Relaxed structures from a DFT study of Hf on Al's site at the antiphase boundary on (110) in IrAl (Pm-3m)

They can include metastable forms and reference structures, such as a clean host or a free molecule. Learned potentials proposed many of the starting structures, and made any amorphous part.

A guest at one site (Al65HfIr66), relaxed in r2SCAN:
132
Lattice="0 8.4674 0 -8.9811 0 0 -1.4968 0.7234 23.4705" pbc="T T T"
Ir -8.978 1.731 0.923
Ir -5.984 1.731 0.923
Ir -2.99 1.731 0.923
Al -7.481 3.847 0.933
Al -4.488 3.847 0.932
Al -1.494 3.847 0.932
Ir -8.978 5.965 0.923
Ir -5.984 5.964 0.924
Ir -2.99 5.964 0.924
Al -7.481 8.081 0.932
Al -4.488 8.081 0.931
Al -1.494 8.081 0.932
Al -7.481 1.724 3.049
Al -4.488 1.724 3.045
Al -1.494 1.724 3.049
Ir -8.978 3.842 3.026
Ir -5.985 3.841 3.027
Ir -2.991 3.841 3.027
Al -7.482 5.957 3.049
Al -4.488 5.957 3.049
Al -1.494 5.957 3.049
Ir -8.979 8.076 3.025
Ir -5.985 8.075 3.025
Ir -2.991 8.075 3.024
Ir -8.979 1.716 5.128
Ir -5.982 1.714 5.127
Ir -2.994 1.714 5.127
Ir -8.979 5.948 5.126
Ir -5.985 5.947 5.129
Ir -2.992 5.947 5.129
Al -7.482 3.831 5.167
Al -4.488 3.83 5.168
Al -1.494 3.831 5.167
Al -7.48 8.062 5.162
Al -4.488 8.063 5.159
Al -1.496 8.062 5.162
Ir -8.979 3.818 7.224
Ir -5.983 3.811 7.228
Ir -2.993 3.811 7.228
Ir -8.979 8.045 7.212
Ir -5.979 8.045 7.221
Ir -2.997 8.045 7.221
Al -7.464 1.701 7.279
Al -4.488 1.7 7.315
Al -1.512 1.701 7.279
Al -7.482 5.928 7.302
Al -4.488 5.93 7.296
Al -1.494 5.928 7.301
Ir -8.979 1.594 9.278
Ir -8.979 5.827 9.349
Ir -5.974 5.811 9.347
Ir -3.003 5.811 9.346
Ir -5.999 1.584 9.358
Ir -2.977 1.584 9.358
Al -7.479 3.748 9.433
Al -4.488 3.721 9.435
Al -1.497 3.749 9.433
Al -7.436 7.942 9.382
Al -1.54 7.941 9.383
Al -4.488 7.973 9.439
Hf -8.978 0.435 11.627
Al -5.943 4.684 11.646
Al -3.029 4.685 11.645
Al -5.957 0.451 11.655
Al -3.015 0.45 11.655
Ir -7.435 2.64 11.741
Ir -1.537 2.642 11.741
Al -8.976 4.684 11.655
Ir -7.426 6.789 11.748
Ir -4.486 2.603 11.757
Ir -4.486 6.844 11.758
Ir -1.546 6.789 11.751
Al -8.976 2.511 13.799
Al -5.975 2.497 13.81
Al -2.997 2.496 13.81
Al -8.976 6.714 13.796
Al -5.974 6.722 13.816
Al -2.999 6.722 13.817
Ir -7.474 4.615 13.871
Ir -4.486 4.612 13.88
Ir -1.497 4.614 13.872
Ir -7.455 8.847 13.905
Ir -4.486 8.848 13.886
Ir -1.516 8.847 13.905
Al -8.976 4.596 15.933
Al -5.988 4.595 15.939
Al -2.984 4.596 15.939
Al -8.976 8.827 15.944
Ir -7.479 2.479 15.976
Ir -4.485 2.481 15.981
Ir -1.492 2.479 15.976
Ir -7.479 6.711 15.98
Ir -4.486 6.708 15.981
Ir -1.492 6.711 15.98
Al -5.972 8.829 15.959
Al -2.999 8.828 15.959
Al -8.976 2.47 18.057
Al -5.985 2.471 18.06
Al -2.987 2.471 18.06
Ir -7.48 4.585 18.08
Ir -4.486 4.586 18.08
Ir -1.491 4.584 18.08
Al -8.976 6.701 18.058
Al -5.985 6.701 18.06
Al -2.987 6.7 18.06
Ir -7.48 8.82 18.083
Ir -4.486 8.819 18.087
Ir -1.492 8.82 18.083
Ir -7.48 2.463 20.184
Ir -4.486 2.463 20.183
Ir -1.492 2.463 20.184
Al -8.977 4.58 20.174
Al -5.983 4.58 20.174
Al -2.99 4.58 20.174
Ir -7.481 6.696 20.184
Ir -4.486 6.696 20.184
Ir -1.492 6.696 20.184
Al -8.977 8.814 20.177
Al -5.985 8.814 20.178
Al -2.988 8.814 20.178
Al -8.977 2.459 22.289
Al -5.984 2.459 22.289
Al -2.99 2.459 22.288
Ir -7.481 4.575 22.289
Ir -4.487 4.575 22.288
Ir -1.493 4.576 22.289
Al -8.977 6.692 22.289
Al -5.984 6.692 22.289
Al -2.99 6.692 22.289
Ir -7.481 8.809 22.289
Ir -4.487 8.809 22.289
Ir -1.493 8.809 22.289

A guest at one site (Al65HfIr66), relaxed in r2SCAN:
132
Lattice="0 8.4674 0 -8.9811 0 0 -1.4968 0.7234 23.4705" pbc="T T T"
Ir -8.978 1.73 0.93
Ir -5.985 1.729 0.929
Ir -2.991 1.729 0.929
Al -7.481 3.846 0.938
Al -4.488 3.846 0.938
Al -1.494 3.846 0.938
Ir -8.978 5.964 0.929
Ir -5.985 5.963 0.929
Ir -2.991 5.963 0.928
Al -7.481 8.079 0.939
Al -4.488 8.079 0.938
Al -1.494 8.079 0.938
Ir -8.979 3.842 3.032
Ir -5.985 3.842 3.03
Ir -2.991 3.842 3.03
Ir -8.979 8.076 3.033
Ir -5.985 8.076 3.031
Ir -2.991 8.076 3.031
Al -7.482 1.724 3.055
Al -4.488 1.724 3.054
Al -1.494 1.724 3.055
Al -7.482 5.958 3.055
Al -4.488 5.958 3.054
Al -1.494 5.958 3.055
Ir -8.979 1.717 5.135
Ir -5.986 1.716 5.132
Ir -2.991 1.716 5.132
Ir -5.986 5.95 5.132
Ir -2.991 5.949 5.133
Ir -8.979 5.95 5.136
Al -7.481 3.833 5.171
Al -4.488 3.833 5.167
Al -1.495 3.833 5.171
Al -7.483 8.066 5.173
Al -4.488 8.065 5.17
Al -1.494 8.066 5.173
Ir -8.979 3.816 7.231
Ir -5.984 3.816 7.226
Ir -2.993 3.816 7.226
Ir -5.985 8.048 7.226
Ir -2.992 8.048 7.226
Ir -8.979 8.05 7.234
Al -7.48 1.701 7.305
Al -4.488 1.704 7.293
Al -1.496 1.701 7.305
Al -7.482 5.938 7.306
Al -4.488 5.937 7.299
Al -1.494 5.938 7.306
Ir -8.979 1.591 9.349
Ir -5.978 1.584 9.338
Ir -2.999 1.583 9.338
Ir -5.98 5.828 9.343
Ir -2.996 5.827 9.344
Al -4.489 3.741 9.429
Al -7.474 3.754 9.408
Al -1.502 3.754 9.408
Ir -8.978 5.824 9.355
Al -7.476 7.976 9.433
Al -4.488 7.975 9.427
Al -1.5 7.975 9.434
Al -8.976 0.428 11.616
Al -5.971 0.445 11.632
Al -3 0.445 11.632
Al -8.976 4.689 11.629
Al -5.967 4.701 11.629
Al -3.005 4.7 11.63
Ir -7.41 2.615 11.668
Ir -4.486 2.611 11.736
Ir -1.558 2.614 11.666
Ir -7.47 6.84 11.735
Ir -4.486 6.845 11.731
Ir -1.501 6.839 11.736
Hf -8.976 2.494 13.772
Al -5.961 2.486 13.791
Al -3.01 2.486 13.789
Al -8.976 6.723 13.781
Al -5.951 6.724 13.787
Al -3.021 6.724 13.787
Ir -4.486 4.612 13.869
Ir -7.44 4.657 13.855
Ir -1.531 4.657 13.855
Ir -7.444 8.797 13.861
Ir -4.485 8.843 13.867
Ir -1.527 8.796 13.862
Al -8.976 4.603 15.943
Al -5.976 4.593 15.943
Al -2.996 4.593 15.942
Al -8.976 8.809 15.942
Al -5.976 8.819 15.942
Al -2.996 8.819 15.943
Ir -7.446 2.471 16.012
Ir -4.486 2.473 15.98
Ir -1.526 2.471 16.012
Ir -7.476 6.704 15.974
Ir -4.486 6.706 15.979
Ir -1.496 6.704 15.974
Al -8.977 2.463 18.068
Al -5.971 2.464 18.082
Al -3.001 2.464 18.082
Ir -7.479 4.581 18.086
Ir -4.486 4.583 18.086
Ir -1.493 4.581 18.086
Al -8.976 6.697 18.059
Al -5.987 6.698 18.061
Al -2.985 6.698 18.062
Ir -7.479 8.812 18.086
Ir -4.486 8.811 18.086
Ir -1.493 8.812 18.086
Ir -7.48 2.458 20.191
Ir -4.486 2.458 20.194
Ir -1.493 2.459 20.191
Al -8.977 4.577 20.18
Al -5.985 4.578 20.182
Al -2.988 4.578 20.182
Ir -7.481 6.692 20.188
Ir -4.486 6.692 20.187
Ir -1.492 6.692 20.188
Al -8.977 8.809 20.18
Al -5.985 8.808 20.182
Al -2.988 8.807 20.182
Al -8.977 2.456 22.297
Al -5.985 2.456 22.298
Al -2.989 2.456 22.298
Ir -7.481 4.573 22.294
Ir -4.487 4.573 22.294
Ir -1.493 4.573 22.295
Al -8.977 6.689 22.294
Al -5.984 6.69 22.294
Al -2.99 6.69 22.294
Ir -7.481 8.806 22.294
Ir -4.487 8.806 22.294
Ir -1.493 8.806 22.295

A guest at one site (Al65HfIr66), relaxed in r2SCAN:
132
Lattice="0 8.4674 0 -8.9811 0 0 -1.4968 0.7234 23.4705" pbc="T T T"
Ir -8.978 1.73 0.935
Ir -5.985 1.73 0.935
Ir -2.991 1.73 0.935
Al -7.481 3.846 0.944
Al -4.488 3.846 0.944
Al -1.494 3.846 0.943
Ir -8.978 5.963 0.935
Ir -5.985 5.963 0.935
Ir -2.991 5.963 0.935
Al -7.481 8.08 0.946
Al -4.489 8.08 0.947
Al -1.493 8.08 0.947
Ir -8.979 3.842 3.037
Ir -5.985 3.842 3.037
Ir -2.991 3.842 3.037
Ir -8.979 8.076 3.038
Ir -5.985 8.075 3.038
Ir -2.991 8.075 3.038
Al -7.482 1.724 3.06
Al -4.488 1.724 3.06
Al -1.494 1.725 3.06
Al -7.482 5.957 3.061
Al -4.488 5.957 3.061
Al -1.494 5.957 3.061
Ir -8.979 1.717 5.139
Ir -5.986 1.716 5.139
Ir -2.991 1.716 5.139
Ir -8.979 5.95 5.14
Ir -5.986 5.95 5.14
Ir -2.991 5.949 5.139
Al -7.482 3.832 5.178
Al -4.488 3.832 5.178
Al -1.495 3.832 5.178
Al -7.482 8.065 5.177
Al -4.489 8.065 5.177
Al -1.495 8.065 5.177
Ir -8.979 3.816 7.236
Ir -5.986 3.815 7.234
Ir -2.991 3.815 7.235
Ir -8.979 8.048 7.234
Ir -5.986 8.048 7.233
Ir -2.991 8.048 7.233
Al -7.482 1.703 7.307
Al -4.488 1.703 7.304
Al -1.494 1.703 7.307
Al -7.483 5.936 7.31
Al -4.488 5.936 7.307
Al -1.494 5.936 7.31
Ir -8.979 1.589 9.348
Ir -5.983 1.59 9.344
Ir -2.994 1.59 9.345
Al -7.482 3.743 9.437
Al -4.488 3.744 9.433
Al -1.494 3.742 9.437
Ir -8.979 5.821 9.357
Ir -5.984 5.82 9.35
Ir -2.992 5.82 9.351
Al -7.481 7.977 9.429
Al -4.488 7.972 9.424
Al -1.495 7.977 9.43
Al -8.976 0.451 11.622
Al -5.966 0.454 11.609
Al -3.005 0.453 11.61
Al -8.976 4.683 11.639
Al -5.987 4.686 11.634
Al -2.984 4.685 11.635
Ir -7.477 2.609 11.725
Ir -4.485 2.612 11.723
Ir -1.494 2.609 11.724
Ir -7.474 6.844 11.719
Ir -4.486 6.841 11.723
Ir -1.496 6.843 11.718
Al -8.976 2.504 13.755
Al -5.972 2.497 13.765
Al -2.998 2.497 13.765
Ir -4.485 4.612 13.846
Al -8.976 6.707 13.75
Al -5.974 6.715 13.767
Al -2.997 6.715 13.767
Ir -7.435 8.845 13.797
Ir -4.485 8.843 13.848
Ir -1.535 8.844 13.796
Ir -7.473 4.612 13.852
Ir -1.497 4.612 13.852
Al -8.976 4.591 15.92
Al -5.951 4.591 15.922
Al -3.02 4.591 15.922
Hf -8.976 8.826 15.92
Al -5.96 8.825 15.921
Al -3.01 8.824 15.92
Ir -7.44 2.52 15.959
Ir -4.485 2.474 15.964
Ir -1.531 2.519 15.959
Ir -7.443 6.661 15.961
Ir -4.485 6.707 15.963
Ir -1.528 6.661 15.961
Al -8.976 2.481 18.07
Al -5.975 2.468 18.065
Al -2.997 2.468 18.065
Ir -7.475 4.58 18.08
Ir -4.486 4.581 18.083
Ir -1.497 4.58 18.08
Al -8.976 6.681 18.071
Al -5.975 6.694 18.065
Al -2.996 6.694 18.065
Ir -7.445 8.813 18.123
Ir -4.486 8.814 18.084
Ir -1.526 8.813 18.123
Ir -7.478 2.46 20.193
Ir -4.486 2.462 20.193
Ir -1.494 2.46 20.193
Al -8.977 4.576 20.181
Al -5.987 4.576 20.184
Al -2.986 4.576 20.184
Ir -7.478 6.69 20.194
Ir -4.486 6.689 20.193
Ir -1.494 6.69 20.194
Al -8.977 8.809 20.193
Al -5.97 8.81 20.205
Al -3.003 8.809 20.205
Al -8.978 2.457 22.299
Al -5.985 2.458 22.302
Al -2.989 2.458 22.302
Ir -7.482 4.573 22.299
Ir -4.487 4.573 22.297
Ir -1.493 4.573 22.299
Al -8.978 6.688 22.3
Al -5.985 6.687 22.302
Al -2.989 6.687 22.302
Ir -7.481 8.806 22.302
Ir -4.487 8.806 22.305
Ir -1.494 8.806 22.302

A guest at one site (Al65HfIr66), relaxed in r2SCAN:
132
Lattice="0 8.4674 0 -8.9811 0 0 -1.4968 0.7234 23.4705" pbc="T T T"
Ir -8.98 1.732 0.946
Ir -5.982 1.731 0.946
Ir -2.991 1.733 0.945
Ir -8.98 5.962 0.946
Ir -5.983 5.962 0.946
Ir -2.991 5.961 0.945
Al -7.482 3.846 0.951
Al -4.491 3.846 0.952
Al -1.491 3.846 0.953
Al -7.482 8.08 0.963
Al -4.475 8.08 0.974
Al -1.507 8.08 0.973
Ir -8.979 3.842 3.048
Ir -5.986 3.842 3.048
Ir -2.992 3.842 3.047
Al -7.482 1.725 3.071
Al -4.489 1.727 3.073
Al -1.494 1.727 3.073
Al -7.482 5.957 3.071
Al -4.489 5.956 3.074
Al -1.494 5.956 3.074
Ir -8.979 8.076 3.052
Ir -5.985 8.076 3.052
Ir -2.991 8.076 3.055
Ir -8.979 1.716 5.151
Ir -5.986 1.716 5.151
Ir -2.992 1.716 5.151
Al -7.482 3.832 5.189
Al -4.489 3.832 5.189
Al -1.495 3.832 5.189
Ir -8.979 5.95 5.151
Ir -5.986 5.95 5.151
Ir -2.992 5.95 5.151
Al -7.482 8.066 5.192
Al -4.49 8.066 5.193
Al -1.494 8.066 5.193
Ir -8.979 3.815 7.246
Ir -5.986 3.815 7.246
Ir -2.992 3.815 7.246
Ir -8.979 8.049 7.247
Ir -5.986 8.048 7.247
Ir -2.992 8.048 7.247
Al -7.482 1.703 7.32
Al -4.488 1.703 7.32
Al -1.495 1.703 7.32
Al -7.482 5.936 7.32
Al -4.488 5.936 7.32
Al -1.495 5.936 7.32
Ir -8.979 1.586 9.362
Ir -5.985 1.587 9.361
Ir -2.991 1.586 9.361
Al -7.482 3.742 9.445
Al -4.488 3.742 9.445
Al -1.495 3.742 9.445
Ir -8.979 5.819 9.361
Ir -5.985 5.82 9.362
Ir -2.991 5.819 9.362
Al -7.482 7.975 9.445
Al -4.488 7.975 9.444
Al -1.495 7.975 9.445
Al -8.976 0.449 11.642
Al -5.984 0.45 11.64
Al -2.987 0.449 11.64
Al -8.976 4.684 11.644
Al -5.982 4.683 11.644
Al -2.989 4.683 11.644
Ir -7.48 2.606 11.729
Ir -4.486 2.606 11.729
Ir -1.491 2.606 11.729
Ir -7.479 6.839 11.73
Ir -4.486 6.84 11.728
Ir -1.491 6.839 11.729
Al -8.976 2.49 13.771
Al -5.983 2.491 13.769
Al -2.988 2.491 13.768
Ir -7.479 4.61 13.846
Ir -4.485 4.61 13.847
Ir -1.491 4.61 13.846
Al -8.976 6.721 13.771
Al -5.983 6.72 13.768
Al -2.988 6.72 13.768
Ir -7.478 8.844 13.842
Ir -4.485 8.844 13.836
Ir -1.492 8.844 13.842
Ir -7.477 2.476 15.941
Ir -4.485 2.477 15.942
Ir -1.493 2.477 15.94
Al -8.976 4.593 15.905
Al -5.985 4.592 15.904
Al -2.985 4.592 15.904
Ir -7.476 6.707 15.94
Ir -4.485 6.705 15.942
Ir -1.494 6.707 15.94
Al -8.976 8.826 15.893
Al -5.968 8.827 15.882
Al -3.002 8.826 15.882
Al -8.976 2.484 18.015
Al -5.974 2.472 18.025
Al -2.997 2.471 18.025
Al -8.976 6.682 18.015
Al -5.974 6.694 18.026
Al -2.997 6.694 18.026
Ir -7.442 8.816 18.007
Ir -1.529 8.816 18.007
Ir -7.474 4.582 18.055
Ir -4.485 4.582 18.051
Ir -1.497 4.582 18.055
Ir -4.486 8.815 18.052
Ir -7.443 2.506 20.174
Ir -4.486 2.461 20.176
Ir -1.53 2.506 20.174
Al -8.977 4.577 20.166
Al -5.953 4.577 20.167
Al -3.019 4.577 20.167
Ir -7.443 6.647 20.175
Ir -1.529 6.647 20.175
Ir -4.486 6.692 20.175
Hf -8.977 8.811 20.166
Al -5.96 8.811 20.167
Al -3.013 8.811 20.167
Al -8.978 2.474 22.315
Al -5.976 2.461 22.305
Al -2.998 2.461 22.305
Ir -7.476 4.573 22.299
Ir -4.487 4.574 22.302
Ir -1.498 4.573 22.299
Al -8.978 6.672 22.315
Al -5.976 6.685 22.306
Al -2.998 6.685 22.306
Ir -7.446 8.806 22.344
Ir -4.487 8.807 22.302
Ir -1.528 8.807 22.344

A guest at one site (Al65HfIr66), relaxed in r2SCAN:
132
Lattice="0 8.4674 0 -8.9811 0 0 -1.4968 0.7234 23.4705" pbc="T T T"
Ir -2.991 1.73 0.943
Ir -8.983 5.964 0.94
Ir -5.98 5.964 0.94
Ir -2.991 5.964 0.943
Ir -9.014 1.73 0.985
Ir -5.949 1.73 0.986
Al -7.481 3.865 0.964
Al -4.48 3.852 0.954
Al -1.502 3.852 0.954
Al -7.481 8.062 0.964
Al -4.48 8.075 0.954
Al -1.502 8.075 0.954
Al -7.482 1.724 3.086
Al -4.475 1.724 3.096
Al -1.508 1.724 3.095
Ir -8.981 3.844 3.054
Ir -5.983 3.844 3.054
Ir -2.991 3.845 3.052
Al -7.482 5.958 3.073
Al -4.492 5.958 3.075
Al -1.491 5.958 3.075
Ir -8.981 8.074 3.054
Ir -5.983 8.074 3.054
Ir -2.992 8.073 3.053
Ir -8.98 1.716 5.159
Ir -5.985 1.716 5.159
Ir -2.992 1.716 5.164
Al -7.482 3.833 5.194
Al -4.49 3.834 5.197
Al -1.494 3.834 5.197
Ir -8.979 5.95 5.156
Ir -5.986 5.95 5.156
Ir -2.992 5.95 5.154
Al -7.482 8.065 5.194
Al -4.49 8.063 5.197
Al -1.494 8.063 5.197
Al -7.482 1.703 7.328
Al -4.49 1.703 7.33
Al -1.494 1.703 7.33
Ir -8.979 3.815 7.252
Ir -5.986 3.815 7.252
Ir -2.992 3.815 7.252
Al -7.482 5.936 7.325
Al -4.488 5.937 7.326
Al -1.495 5.936 7.325
Ir -8.979 8.048 7.252
Ir -5.986 8.048 7.252
Ir -2.992 8.048 7.252
Ir -8.979 1.585 9.369
Ir -5.986 1.586 9.368
Ir -2.992 1.585 9.369
Ir -8.98 5.819 9.366
Ir -5.985 5.82 9.367
Ir -2.99 5.819 9.367
Al -7.482 3.742 9.451
Al -4.488 3.743 9.451
Al -1.495 3.742 9.451
Al -7.482 7.975 9.452
Al -4.488 7.975 9.452
Al -1.495 7.975 9.452
Al -8.976 4.683 11.649
Al -5.982 4.683 11.65
Al -2.989 4.683 11.649
Al -8.976 0.448 11.651
Al -5.982 0.449 11.65
Al -2.989 0.448 11.65
Ir -7.479 2.605 11.733
Ir -4.485 2.606 11.733
Ir -1.491 2.605 11.733
Ir -7.478 6.839 11.736
Ir -4.487 6.838 11.735
Ir -1.492 6.838 11.734
Al -8.976 2.488 13.773
Al -5.983 2.488 13.772
Al -2.987 2.488 13.772
Ir -7.479 4.61 13.849
Ir -4.485 4.61 13.85
Ir -1.491 4.61 13.849
Al -8.976 6.722 13.777
Al -5.982 6.722 13.777
Al -2.989 6.721 13.776
Ir -7.479 8.843 13.85
Ir -4.485 8.843 13.85
Ir -1.491 8.843 13.85
Ir -7.478 2.475 15.942
Ir -4.485 2.474 15.938
Ir -1.492 2.475 15.942
Al -8.976 4.593 15.907
Al -5.983 4.595 15.905
Al -2.987 4.595 15.905
Ir -7.479 6.708 15.946
Ir -4.485 6.708 15.948
Ir -1.491 6.708 15.946
Al -8.976 8.825 15.907
Al -5.983 8.824 15.905
Al -2.987 8.824 15.905
Al -8.976 2.466 18.016
Al -5.969 2.466 18.006
Al -3.002 2.466 18.006
Ir -7.477 4.584 18.048
Ir -4.485 4.585 18.049
Ir -1.494 4.584 18.048
Al -8.976 6.7 18.029
Al -5.986 6.7 18.027
Al -2.985 6.7 18.027
Ir -7.477 8.814 18.048
Ir -4.486 8.813 18.049
Ir -1.494 8.814 18.048
Ir -7.445 2.461 20.116
Ir -1.528 2.461 20.116
Al -8.977 4.596 20.138
Al -5.975 4.583 20.147
Al -2.997 4.583 20.148
Al -8.977 8.793 20.138
Al -5.975 8.806 20.148
Al -2.997 8.806 20.148
Ir -4.486 2.46 20.159
Ir -7.475 6.694 20.161
Ir -4.486 6.694 20.159
Ir -1.497 6.694 20.161
Hf -8.977 2.457 22.286
Al -5.96 2.457 22.286
Al -3.013 2.457 22.286
Ir -7.444 4.621 22.286
Ir -4.487 4.575 22.286
Ir -1.531 4.621 22.286
Al -8.977 6.691 22.286
Al -5.954 6.691 22.286
Al -3.02 6.691 22.286
Ir -7.443 8.761 22.287
Ir -4.487 8.807 22.286
Ir -1.53 8.761 22.287
